Relaxed structures: P21/c Ba2TiO4(001) on Pbca ZnSb(001)

1 cell of Ba2TiO4(001) on 1 of ZnSb(001), with [100] along [100]; the film is strained by +1.6% and +0.5% in the plane and −0.6% along its normal. The learned potential PET-MAD placed the film on the substrate, for up to three pairs of terminations. DFT then relaxed up to 6 Å on each side of the interface, with the rest of the substrate held and the rest of the film rigid, and the same atoms of each slab alone.

The interface (16 Ba, 32 O, 24 Sb, 8 Ti and 24 Zn atoms), relaxed in r2SCAN+rVV10:
104
Lattice="6.194 0 0 0 7.6915 0 0 0 57.6" pbc="T T F"
Sb 5.323 0.52 6.962
Sb 3.958 4.362 6.958
Zn 5.973 2.819 7.923
Zn 3.3 6.662 7.901
Sb 2.211 3.234 8.867
Sb 0.875 7.08 8.868
Zn 3.727 1.141 9.132
Zn 5.531 5.002 9.135
Zn 0.305 0.861 10.975
Zn 2.79 4.704 10.974
Sb 5.266 3.227 11.134
Sb 4.025 7.071 11.132
Sb 2.216 0.639 12.898
Sb 0.881 4.485 12.898
Zn 3.338 3.038 13.036
Zn 5.953 6.884 13.036
Zn 0.241 3.038 15.037
Zn 2.856 6.884 15.037
Sb 5.313 0.639 15.175
Sb 3.978 4.485 15.175
Sb 2.216 3.206 16.946
Sb 0.881 7.052 16.946
Zn 3.338 0.808 17.084
Zn 5.953 4.654 17.084
Zn 0.241 0.808 19.085
Zn 2.856 4.654 19.085
Sb 5.313 3.206 19.223
Sb 3.978 7.052 19.223
Sb 2.216 0.639 20.995
Sb 0.881 4.485 20.995
Zn 3.338 3.038 21.133
Zn 5.953 6.884 21.133
Zn 0.241 3.038 23.134
Zn 2.856 6.884 23.134
Sb 5.313 0.639 23.272
Sb 3.978 4.485 23.272
Sb 2.197 3.172 25
Sb 0.912 7.072 25.051
Zn 3.41 0.787 25.221
Zn 5.91 4.697 25.183
Zn 2.345 5.137 26.936
Zn 0.459 0.953 27.168
Sb 5.293 3.219 27.237
Sb 4.037 7.084 27.381
Zn 2.77 2.862 27.911
Sb 0.832 4.444 29.048
Sb 2.277 0.695 29.153
Zn 6.14 6.958 29.17
O 5.542 7.046 31.016
Ba 3.87 4.813 31.098
O 2.248 6.68 31.834
Ti 0.538 6.338 32.242
Ba 0.475 2.023 32.296
O 4.094 2.444 32.313
O 0.134 4.601 32.51
O 3.31 4.799 33.828
O 0.194 7.245 33.79
Ba 3.585 7.372 33.902
Ti 3.689 3.05 33.963
O 2.153 2.18 34.463
O 5.096 2.7 35.085
Ba 0.781 4.7 35.181
Ba 0.556 0.879 36.218
O 2.393 6.565 36.329
O 5.365 6.069 36.859
Ti 3.819 6.867 37.428
O 1.299 3.299 37.532
Ba 3.993 3.481 37.521
O 4.129 0.931 37.603
O 0.66 0.796 38.985
Ba 0.791 5.937 39.074
O 3.482 6.13 39.067
Ti 0.962 2.55 39.167
O 5.607 3.338 39.742
O 2.386 2.855 40.267
Ba 4.227 0.851 40.377
Ba 3.972 4.697 41.426
O 5.813 6.701 41.533
O 2.59 7.198 42.069
Ti 1.043 6.401 42.637
Ba 1.211 2.095 42.729
O 4.715 2.279 42.741
O 1.349 4.645 42.811
O 4.072 4.78 44.198
O 0.7 7.14 44.274
Ba 4.204 7.331 44.283
Ti 4.376 3.025 44.376
O 2.825 2.236 44.945
O 5.8 2.72 45.478
Ba 1.443 4.725 45.586
Ba 1.191 0.892 46.63
O 3.078 6.559 46.886
O 6.042 6.097 47.369
O 1.899 3.228 47.855
Ti 4.533 6.997 47.916
O 4.891 1.073 48.001
Ba 4.654 3.636 48.025
Ba 1.589 5.85 49.443
Ti 1.707 2.513 49.541
O 1.311 0.718 49.6
O 4.178 6.485 49.596
O 0.254 3.378 50.16
O 3.285 2.96 50.275
Ba 4.984 1.185 50.666

The strained slab of P21/c Ba2TiO4(001) alone (16 Ba, 32 O and 8 Ti atoms), relaxed in r2SCAN+rVV10:
56
Lattice="6.194 0 0 0 7.6915 0 0 0 33.6" pbc="T T F"
Ba 3.241 5.019 7.055
O 4.941 6.808 7.413
O 1.781 7.228 7.562
O 4.032 2.638 8.101
O 0.726 4.574 8.108
Ti 0.318 6.363 8.166
Ba 0.439 1.993 8.304
O 3.346 4.903 9.708
Ba 3.564 7.469 9.696
Ti 3.696 3.135 9.788
O 0.124 7.073 9.853
O 2.19 2.24 10.343
O 5.166 2.686 10.794
Ba 0.836 4.73 11.073
Ba 0.583 0.871 12.115
O 2.42 6.558 12.226
O 5.392 6.061 12.756
Ti 3.846 6.86 13.325
O 1.326 3.292 13.429
Ba 4.02 3.474 13.418
O 4.156 0.923 13.5
O 0.687 0.788 14.882
Ba 0.818 5.93 14.971
O 3.509 6.122 14.964
Ti 0.989 2.543 15.064
O 5.634 3.331 15.639
O 2.413 2.848 16.164
Ba 4.254 0.844 16.274
Ba 3.999 4.69 17.323
O 5.84 6.694 17.43
O 2.617 7.191 17.966
Ti 1.07 6.394 18.534
Ba 1.238 2.088 18.626
O 4.742 2.272 18.637
O 1.376 4.638 18.708
O 4.099 4.773 20.094
O 0.727 7.132 20.171
Ba 4.231 7.323 20.18
Ti 4.403 3.018 20.273
O 2.852 2.229 20.842
O 5.827 2.713 21.375
Ba 1.47 4.718 21.482
Ba 1.218 0.884 22.527
O 3.105 6.551 22.782
O 6.069 6.09 23.266
O 1.926 3.221 23.752
Ti 4.56 6.99 23.813
O 4.918 1.066 23.897
Ba 4.681 3.629 23.922
Ba 1.615 5.843 25.339
Ti 1.734 2.505 25.438
O 1.338 0.711 25.497
O 4.205 6.478 25.493
O 0.281 3.371 26.056
O 3.312 2.953 26.172
Ba 5.011 1.178 26.563
